Relaxed structures from a DFT study of Sn on Si's site next to a vacancy of Si in SiO2 (P3221)

They can include metastable forms, forms that only their symmetry keeps from distorting, and reference structures, such as a clean host or a free molecule. Many lattices were held, and may come from another functional. Learned potentials proposed many of the starting structures, and made any amorphous part.

A supercell with the defect (96 O, 46 Si and 1 Sn atoms), relaxed in r2SCAN:
143
Lattice="-12.2981 4.2602 0 -2.4596 -12.7805 0 7.3788 4.2602 10.8321" pbc="T T T"
Si -3.542 -6.341 0.073
Si -1.169 -1.978 0.068
O -4.59 -10.178 0.637
Sn -12.973 -6.555 0.637
O -4.538 -1.781 0.628
O -9.553 -1.742 0.597
O -7.037 2.366 0.626
O -7.155 -5.946 0.734
O -11.988 2.506 0.662
O -2.16 -5.967 0.823
O -9.799 -6.524 1.04
O -7.043 -2.399 1.117
O -4.558 1.797 1.14
O -4.669 -6.724 1.169
O -11.978 -2.553 1.181
O -9.536 1.791 1.173
O -10.737 -5.418 1.338
O -2.117 -2.496 1.278
O -2.309 -11.155 1.574
Si -8.504 -2.184 1.741
Si -6.11 -6.508 1.84
Si -3.616 -2.308 1.845
Si -6.019 1.939 1.794
Si -10.997 1.982 1.828
Si -3.787 -10.715 1.934
Si -1.115 -6.572 1.892
O -12.023 -7.758 1.953
O -6.652 -7.908 2.423
O -4.158 -3.72 2.416
O -8.955 -3.596 2.39
O -11.508 0.569 2.429
O -1.662 -7.985 2.475
O -6.469 0.537 2.457
O -2.069 0.754 2.499
O -10.888 -5.321 2.768
O -8.469 -1.089 2.924
O -6.02 3.071 2.947
O -6.038 -5.43 3.043
O -3.683 -1.232 3.048
O 1.343 -1.204 3.033
O -3.741 -9.544 3.056
O -0.956 -5.524 3.112
Si -10.019 4.349 3.369
Si -7.557 -8.56 3.594
Si -2.667 -8.5 3.65
Si -5.096 -4.256 3.625
Si -9.878 -4.185 3.553
Si -7.501 0.018 3.593
Si -0.067 -4.294 3.663
Si -2.821 -0.024 3.679
O -8.416 1.22 4.136
O -3.492 -7.255 4.245
O -6.004 -3.053 4.197
O 1.437 1.16 4.233
O -8.503 -7.447 4.266
O -1.035 -3.161 4.28
O -10.76 -3.072 4.309
O -8.862 3.765 4.403
O -3.784 1.01 4.452
O -9.027 -4.942 4.675
O -1.744 -0.639 4.71
O -4.143 3.61 4.738
O -1.751 -9.16 4.807
O -4.192 -4.815 4.841
O 0.935 -4.835 4.819
O -6.678 -0.608 4.834
Si -8.513 2.401 5.237
Si -8.532 -6.299 5.394
Si -6.09 -1.991 5.416
Si -1.199 -1.992 5.387
Si 1.3 2.241 5.406
Si -3.622 -6.194 5.453
Si 1.398 -6.223 5.506
Si -3.686 2.256 5.478
O -7.069 -6.065 6.026
O -2.17 2.493 5.989
O -2.177 -5.906 6.1
O -4.646 -1.713 6.083
O 0.206 -1.644 6.072
O -7.122 2.472 6.077
O 2.733 2.548 6.089
O 2.674 -2.293 6.338
O -9.517 -1.716 6.308
O 0.278 -6.743 6.548
O -2.197 -2.507 6.547
O 0.291 1.665 6.529
O -4.618 -6.8 6.581
O -7.061 -2.594 6.552
O -7.087 6.079 6.577
O -4.641 1.909 6.727
Si 1.282 -2.181 7.134
Si -1.17 1.954 7.137
Si -6.09 -6.571 7.212
Si -1.16 -6.457 7.225
Si -3.642 -2.285 7.216
Si 3.757 2.042 7.235
Si -6.148 2.02 7.302
Si -8.421 -2.303 7.366
O -1.789 0.587 7.726
O -1.736 -7.831 7.836
O -4.154 -3.701 7.778
O 0.783 -3.568 7.817
O 3.274 0.634 7.85
O -8.976 -3.711 7.929
O -4.202 4.846 7.864
O -6.498 0.614 8.021
O -1.038 3.037 8.327
O -6.007 -5.459 8.378
O -1.047 -5.346 8.395
O -3.537 -1.226 8.449
O 1.406 -1.14 8.358
O 3.824 3.144 8.417
O -6.168 3.182 8.433
O -8.117 -1.316 8.609
Si -4.981 -4.375 8.994
Si -0.125 -4.18 9.016
Si 2.397 -0.06 9.015
Si -2.646 0.02 8.962
Si -0.12 4.189 8.981
Si -5.157 4.278 9.046
Si 2.317 -8.509 9.075
Si -7.197 -0.155 9.291
O 1.418 -7.288 9.628
O -3.575 1.147 9.639
O -1.074 -3.058 9.723
O 1.466 1.029 9.743
O -6.043 5.457 9.702
O -5.8 -3.278 9.815
O -1.113 5.173 9.771
O 4.061 -3.349 9.943
O -3.931 -5.056 10.005
O 0.939 3.583 10.037
O 3.371 -0.776 10.079
O -1.593 -0.478 10.094
O 0.82 -4.792 10.173
O -4.228 3.622 10.201
O 5.63 3.662 10.304
O -6.14 -0.642 10.437
Si 1.346 -6.181 10.808
Si -1.168 -1.851 10.792
Si 1.395 2.243 10.795
Si -3.647 2.254 10.819
Si -1.117 6.396 10.823
